Relaxed structures from a DFT study of AlMe3 adsorbed on bare Cu(100)

They can include metastable forms and reference structures, such as a clean host or a free molecule. Learned potentials proposed many of the starting structures, and made any amorphous part.

A slab (AlC3Cu64H9), relaxed in r2SCAN+rVV10 with the first 32 atoms held:
77
Lattice="10.07 0 0 0 10.07 0 0 0 26" pbc="T T F"
Cu 1.259 1.259 5
Cu 3.776 1.259 5
Cu 6.294 1.259 5
Cu 8.811 1.259 5
Cu 1.259 3.776 5
Cu 3.776 3.776 5
Cu 6.294 3.776 5
Cu 8.811 3.776 5
Cu 1.259 6.294 5
Cu 3.776 6.294 5
Cu 6.294 6.294 5
Cu 8.811 6.294 5
Cu 1.259 8.811 5
Cu 3.776 8.811 5
Cu 6.294 8.811 5
Cu 8.811 8.811 5
Cu 0 0 6.78
Cu 2.518 0 6.78
Cu 5.035 0 6.78
Cu 7.553 0 6.78
Cu 0 2.518 6.78
Cu 2.518 2.518 6.78
Cu 5.035 2.518 6.78
Cu 7.553 2.518 6.78
Cu 0 5.035 6.78
Cu 2.518 5.035 6.78
Cu 5.035 5.035 6.78
Cu 7.553 5.035 6.78
Cu 0 7.553 6.78
Cu 2.518 7.553 6.78
Cu 5.035 7.553 6.78
Cu 7.553 7.553 6.78
Cu 1.249 1.259 8.565
Cu 3.765 1.259 8.554
Cu 6.306 1.259 8.553
Cu 8.821 1.259 8.566
Cu 1.26 3.77 8.564
Cu 3.792 3.801 8.593
Cu 6.282 3.791 8.584
Cu 8.809 3.774 8.569
Cu 1.263 6.294 8.558
Cu 3.807 6.294 8.63
Cu 6.255 6.294 8.617
Cu 8.816 6.294 8.551
Cu 1.26 8.818 8.564
Cu 3.792 8.787 8.593
Cu 6.282 8.797 8.584
Cu 8.809 8.814 8.57
Cu 2.514 0.006 10.287
Cu 5.037 0.041 10.278
Cu 7.555 0.002 10.29
Cu 0.001 2.52 10.309
Cu 2.514 2.513 10.287
Cu 5.037 2.477 10.277
Cu 7.555 2.516 10.29
Cu 0.002 5.037 10.296
Cu 2.483 5.038 10.295
Cu 7.575 5.051 10.297
Cu 2.484 7.55 10.295
Cu 7.575 7.536 10.297
Cu 0.002 7.551 10.296
Cu 0.001 10.068 10.309
Cu 5.045 4.995 10.483
Cu 5.046 7.593 10.482
H 4.234 4.11 12.27
Al 6.222 6.293 12.292
H 4.256 8.492 12.261
C 5.092 4.631 12.721
C 5.098 7.955 12.724
H 5.797 3.86 13.04
H 5.811 8.715 13.055
H 8.438 5.404 13.3
H 8.44 7.166 13.307
C 7.81 6.285 13.458
H 4.651 5.094 13.617
H 4.638 7.497 13.612
H 7.487 6.281 14.507

A slab (AlC3Cu64H9), relaxed in r2SCAN+rVV10 with the first 32 atoms held:
77
Lattice="10.07 0 0 0 10.07 0 0 0 26" pbc="T T F"
Cu 1.259 1.259 5
Cu 3.776 1.259 5
Cu 6.294 1.259 5
Cu 8.811 1.259 5
Cu 1.259 3.776 5
Cu 3.776 3.776 5
Cu 6.294 3.776 5
Cu 8.811 3.776 5
Cu 1.259 6.294 5
Cu 3.776 6.294 5
Cu 6.294 6.294 5
Cu 8.811 6.294 5
Cu 1.259 8.811 5
Cu 3.776 8.811 5
Cu 6.294 8.811 5
Cu 8.811 8.811 5
Cu 0 0 6.78
Cu 2.518 0 6.78
Cu 5.035 0 6.78
Cu 7.553 0 6.78
Cu 0 2.518 6.78
Cu 2.518 2.518 6.78
Cu 5.035 2.518 6.78
Cu 7.553 2.518 6.78
Cu 0 5.035 6.78
Cu 2.518 5.035 6.78
Cu 5.035 5.035 6.78
Cu 7.553 5.035 6.78
Cu 0 7.553 6.78
Cu 2.518 7.553 6.78
Cu 5.035 7.553 6.78
Cu 7.553 7.553 6.78
Cu 1.258 1.253 8.564
Cu 3.779 1.257 8.57
Cu 6.306 1.274 8.584
Cu 8.796 1.283 8.593
Cu 1.255 3.776 8.558
Cu 3.773 3.776 8.552
Cu 6.333 3.777 8.617
Cu 8.781 3.776 8.63
Cu 1.259 6.3 8.564
Cu 3.78 6.296 8.569
Cu 6.306 6.279 8.584
Cu 8.796 6.27 8.592
Cu 1.269 8.812 8.565
Cu 3.767 8.811 8.566
Cu 6.282 8.812 8.554
Cu 8.823 8.812 8.554
Cu 2.517 0.002 10.309
Cu 0.034 2.52 10.295
Cu 2.515 2.52 10.296
Cu 5.012 2.534 10.297
Cu 0.037 5.032 10.294
Cu 2.517 5.033 10.296
Cu 5.014 5.019 10.298
Cu 0.004 7.558 10.287
Cu 2.517 7.55 10.309
Cu 5.033 7.554 10.291
Cu 7.551 7.594 10.278
Cu 7.551 10.03 10.278
Cu 0.004 10.065 10.287
Cu 5.033 10.069 10.291
Cu 7.541 2.477 10.483
Cu 7.546 5.077 10.483
H 8.311 1.565 12.27
Al 6.369 3.789 12.288
H 8.398 5.944 12.28
C 7.472 2.112 12.726
C 7.523 5.439 12.715
H 6.827 6.221 13.03
H 6.747 1.362 13.05
H 4.145 2.957 13.325
H 4.178 4.718 13.311
C 4.792 3.827 13.467
H 7.93 2.565 13.617
H 7.939 4.961 13.614
H 5.123 3.83 14.513

A slab (AlC3Cu64H9), relaxed in r2SCAN+rVV10 with the first 32 atoms held:
77
Lattice="10.07 0 0 0 10.07 0 0 0 26" pbc="T T F"
Cu 1.259 1.259 5
Cu 3.776 1.259 5
Cu 6.294 1.259 5
Cu 8.811 1.259 5
Cu 1.259 3.776 5
Cu 3.776 3.776 5
Cu 6.294 3.776 5
Cu 8.811 3.776 5
Cu 1.259 6.294 5
Cu 3.776 6.294 5
Cu 6.294 6.294 5
Cu 8.811 6.294 5
Cu 1.259 8.811 5
Cu 3.776 8.811 5
Cu 6.294 8.811 5
Cu 8.811 8.811 5
Cu 0 0 6.78
Cu 2.518 0 6.78
Cu 5.035 0 6.78
Cu 7.553 0 6.78
Cu 0 2.518 6.78
Cu 2.518 2.518 6.78
Cu 5.035 2.518 6.78
Cu 7.553 2.518 6.78
Cu 0 5.035 6.78
Cu 2.518 5.035 6.78
Cu 5.035 5.035 6.78
Cu 7.553 5.035 6.78
Cu 0 7.553 6.78
Cu 2.518 7.553 6.78
Cu 5.035 7.553 6.78
Cu 7.553 7.553 6.78
Cu 8.812 1.249 8.566
Cu 1.257 1.262 8.569
Cu 3.776 1.256 8.552
Cu 6.296 1.262 8.569
Cu 1.274 3.789 8.584
Cu 3.777 3.815 8.617
Cu 6.279 3.788 8.584
Cu 8.812 3.765 8.554
Cu 1.283 6.279 8.592
Cu 3.777 6.264 8.63
Cu 6.27 6.279 8.593
Cu 8.812 6.305 8.554
Cu 1.253 8.811 8.564
Cu 3.777 8.807 8.558
Cu 6.3 8.811 8.564
Cu 8.812 8.821 8.565
Cu 0.003 0 10.309
Cu 2.52 -0.001 10.296
Cu 7.55 0 10.309
Cu -0.001 2.516 10.291
Cu 2.534 2.497 10.298
Cu 5.019 2.496 10.298
Cu 7.554 2.515 10.29
Cu 7.594 5.033 10.278
Cu 10.03 5.033 10.278
Cu 2.521 7.588 10.294
Cu 5.033 7.587 10.295
Cu 7.558 7.556 10.287
Cu 10.065 7.556 10.287
Cu 5.033 10.069 10.296
Cu 2.477 5.027 10.483
Cu 5.077 5.026 10.483
Al 3.774 3.855 12.289
H 5.974 5.829 12.274
H 1.594 5.852 12.272
C 2.117 4.993 12.719
C 5.444 4.974 12.72
H 1.348 4.288 13.044
H 6.206 4.26 13.038
H 4.643 1.646 13.326
H 2.881 1.655 13.323
C 3.764 2.281 13.473
H 2.588 5.432 13.612
H 4.982 5.414 13.616
H 3.764 2.615 14.518

A slab (AlC3Cu64H9), relaxed in r2SCAN+rVV10 with the first 32 atoms held:
77
Lattice="10.07 0 0 0 10.07 0 0 0 26" pbc="T T F"
Cu 1.259 1.259 5
Cu 3.776 1.259 5
Cu 6.294 1.259 5
Cu 8.811 1.259 5
Cu 1.259 3.776 5
Cu 3.776 3.776 5
Cu 6.294 3.776 5
Cu 8.811 3.776 5
Cu 1.259 6.294 5
Cu 3.776 6.294 5
Cu 6.294 6.294 5
Cu 8.811 6.294 5
Cu 1.259 8.811 5
Cu 3.776 8.811 5
Cu 6.294 8.811 5
Cu 8.811 8.811 5
Cu 0 0 6.78
Cu 2.518 0 6.78
Cu 5.035 0 6.78
Cu 7.553 0 6.78
Cu 0 2.518 6.78
Cu 2.518 2.518 6.78
Cu 5.035 2.518 6.78
Cu 7.553 2.518 6.78
Cu 0 5.035 6.78
Cu 2.518 5.035 6.78
Cu 5.035 5.035 6.78
Cu 7.553 5.035 6.78
Cu 0 7.553 6.78
Cu 2.518 7.553 6.78
Cu 5.035 7.553 6.78
Cu 7.553 7.553 6.78
Cu 1.249 1.259 8.565
Cu 3.765 1.259 8.554
Cu 6.306 1.259 8.553
Cu 8.821 1.259 8.566
Cu 1.259 3.77 8.564
Cu 3.792 3.8 8.593
Cu 6.282 3.791 8.585
Cu 8.809 3.774 8.57
Cu 1.263 6.294 8.558
Cu 3.807 6.294 8.63
Cu 6.255 6.294 8.617
Cu 8.815 6.294 8.551
Cu 1.26 8.818 8.564
Cu 3.792 8.787 8.593
Cu 6.282 8.797 8.584
Cu 8.809 8.813 8.57
Cu 2.514 0.005 10.287
Cu 5.037 0.04 10.278
Cu 7.555 0.001 10.291
Cu 0.001 2.52 10.309
Cu 2.514 2.512 10.287
Cu 5.038 2.476 10.278
Cu 7.555 2.516 10.29
Cu 0.001 5.037 10.296
Cu 2.482 5.038 10.294
Cu 7.574 5.051 10.298
Cu 2.484 7.55 10.295
Cu 7.575 7.536 10.298
Cu 0.002 7.551 10.296
Cu 0.001 10.068 10.309
Cu 5.043 4.993 10.484
Cu 5.046 7.593 10.482
H 4.199 4.121 12.281
Al 6.217 6.284 12.29
H 4.272 8.501 12.264
C 5.073 4.627 12.715
C 5.106 7.954 12.728
H 5.772 3.847 13.026
H 5.827 8.704 13.06
H 8.413 5.362 13.31
H 8.44 7.123 13.321
C 7.796 6.251 13.467
H 4.659 5.101 13.617
H 4.638 7.5 13.614
H 7.467 6.249 14.514

The free adsorbate (AlC3H9), relaxed in r2SCAN+rVV10:
13
AlC3H9
Al -0.006 0.009 -0.016
C 0.913 -1.701 -0.232
H 1.962 -1.66 0.07
H 0.912 -1.996 -1.288
H 0.435 -2.517 0.314
C -1.919 0.034 0.381
H -2.082 -0.138 1.452
H -2.462 -0.762 -0.135
H -2.403 0.983 0.141
C 1 1.676 -0.166
H 0.398 2.511 -0.531
H 1.375 1.976 0.82
H 1.878 1.585 -0.81

A slab (AlC3Cu64H9), relaxed in rev-vdW-DF2 with the first 32 atoms held:
77
Lattice="10.204 0 0 0 10.204 0 0 0 26.3458" pbc="T T F"
Cu 1.276 1.276 5.066
Cu 3.826 1.276 5.066
Cu 6.378 1.276 5.066
Cu 8.928 1.276 5.066
Cu 1.276 3.826 5.066
Cu 3.826 3.826 5.066
Cu 6.378 3.826 5.066
Cu 8.928 3.826 5.066
Cu 1.276 6.378 5.066
Cu 3.826 6.378 5.066
Cu 6.378 6.378 5.066
Cu 8.928 6.378 5.066
Cu 1.276 8.928 5.066
Cu 3.826 8.928 5.066
Cu 6.378 8.928 5.066
Cu 8.928 8.928 5.066
Cu 0 0 6.87
Cu 2.551 0 6.87
Cu 5.102 0 6.87
Cu 7.653 0 6.87
Cu 0 2.551 6.87
Cu 2.551 2.551 6.87
Cu 5.102 2.551 6.87
Cu 7.653 2.551 6.87
Cu 0 5.102 6.87
Cu 2.551 5.102 6.87
Cu 5.102 5.102 6.87
Cu 7.653 5.102 6.87
Cu 0 7.653 6.87
Cu 2.551 7.653 6.87
Cu 5.102 7.653 6.87
Cu 7.653 7.653 6.87
Cu 1.276 1.269 8.673
Cu 3.83 1.273 8.679
Cu 6.39 1.292 8.693
Cu 8.914 1.301 8.702
Cu 1.272 3.827 8.667
Cu 3.824 3.827 8.662
Cu 6.416 3.827 8.725
Cu 8.898 3.827 8.74
Cu 1.275 6.384 8.673
Cu 3.829 6.38 8.679
Cu 6.389 6.362 8.694
Cu 8.913 6.353 8.702
Cu 1.285 8.929 8.676
Cu 3.817 8.929 8.677
Cu 6.364 8.929 8.661
Cu 8.942 8.929 8.662
Cu 2.551 0.003 10.443
Cu 5.102 0.001 10.426
Cu 0.035 2.555 10.426
Cu 2.551 2.553 10.428
Cu 5.083 2.567 10.43
Cu 0.034 5.1 10.427
Cu 2.55 5.101 10.429
Cu 5.081 5.086 10.43
Cu 0.002 7.657 10.422
Cu 2.551 7.651 10.444
Cu 5.101 7.653 10.426
Cu 7.651 7.694 10.404
Cu 0.003 10.201 10.422
Cu 7.651 10.164 10.404
Cu 7.643 2.512 10.609
Cu 7.641 5.141 10.612
H 8.438 1.624 12.423
Al 6.471 3.829 12.449
H 8.467 6.013 12.444
C 7.599 2.166 12.901
C 7.596 5.5 12.894
H 6.881 1.405 13.242
H 6.884 6.278 13.205
H 4.221 2.961 13.439
H 4.245 4.737 13.457
C 4.864 3.839 13.605
H 8.075 2.631 13.788
H 8.025 5.028 13.8
H 5.193 3.824 14.66

A slab (AlC3Cu64H9), relaxed in vdW-DF2 with the first 32 atoms held:
77
Lattice="10.6168 0 0 0 10.6168 0 0 0 27.4118" pbc="T T F"
Cu 1.327 1.327 5.271
Cu 3.981 1.327 5.271
Cu 6.636 1.327 5.271
Cu 9.289 1.327 5.271
Cu 1.327 3.981 5.271
Cu 3.981 3.981 5.271
Cu 6.636 3.981 5.271
Cu 9.289 3.981 5.271
Cu 1.327 6.636 5.271
Cu 3.981 6.636 5.271
Cu 6.636 6.636 5.271
Cu 9.289 6.636 5.271
Cu 1.327 9.289 5.271
Cu 3.981 9.289 5.271
Cu 6.636 9.289 5.271
Cu 9.289 9.289 5.271
Cu 0 0 7.148
Cu 2.655 0 7.148
Cu 5.308 0 7.148
Cu 7.963 0 7.148
Cu 0 2.655 7.148
Cu 2.655 2.655 7.148
Cu 5.308 2.655 7.148
Cu 7.963 2.655 7.148
Cu 0 5.308 7.148
Cu 2.655 5.308 7.148
Cu 5.308 5.308 7.148
Cu 7.963 5.308 7.148
Cu 0 7.963 7.148
Cu 2.655 7.963 7.148
Cu 5.308 7.963 7.148
Cu 7.963 7.963 7.148
Cu 1.327 1.326 9.034
Cu 3.981 1.326 9.034
Cu 6.636 1.325 9.032
Cu 9.29 1.326 9.034
Cu 1.331 3.982 9.032
Cu 3.98 3.981 9.034
Cu 6.631 3.982 9.028
Cu 9.294 3.982 9.029
Cu 1.327 6.637 9.033
Cu 3.981 6.636 9.034
Cu 6.637 6.638 9.033
Cu 9.29 6.637 9.035
Cu 1.329 9.29 9.034
Cu 3.981 9.29 9.034
Cu 6.634 9.29 9.033
Cu 9.29 9.29 9.034
Cu 5.308 2.649 10.848
Cu 0.005 2.656 10.848
Cu 7.96 2.667 10.847
Cu 0.005 5.308 10.849
Cu 5.307 5.313 10.848
Cu 7.959 5.295 10.849
Cu 2.655 0 10.857
Cu 7.961 0.001 10.852
Cu 2.654 2.654 10.857
Cu 2.654 5.309 10.857
Cu 0.002 7.964 10.855
Cu 2.655 7.963 10.857
Cu 5.309 7.963 10.857
Cu 7.961 7.963 10.852
Cu 0.002 10.615 10.855
Cu 5.309 10.615 10.857
H 9.933 2.402 13.83
H 5.459 2.928 13.821
H 8.466 1.411 13.868
H 5.354 4.694 13.872
H 9.739 5.74 13.879
H 8.16 6.541 13.868
Al 7.844 3.948 14.134
C 8.943 2.303 14.288
C 5.871 3.826 14.295
C 8.731 5.715 14.306
H 9.11 2.098 15.355
H 5.589 3.778 15.356
H 8.837 5.943 15.376
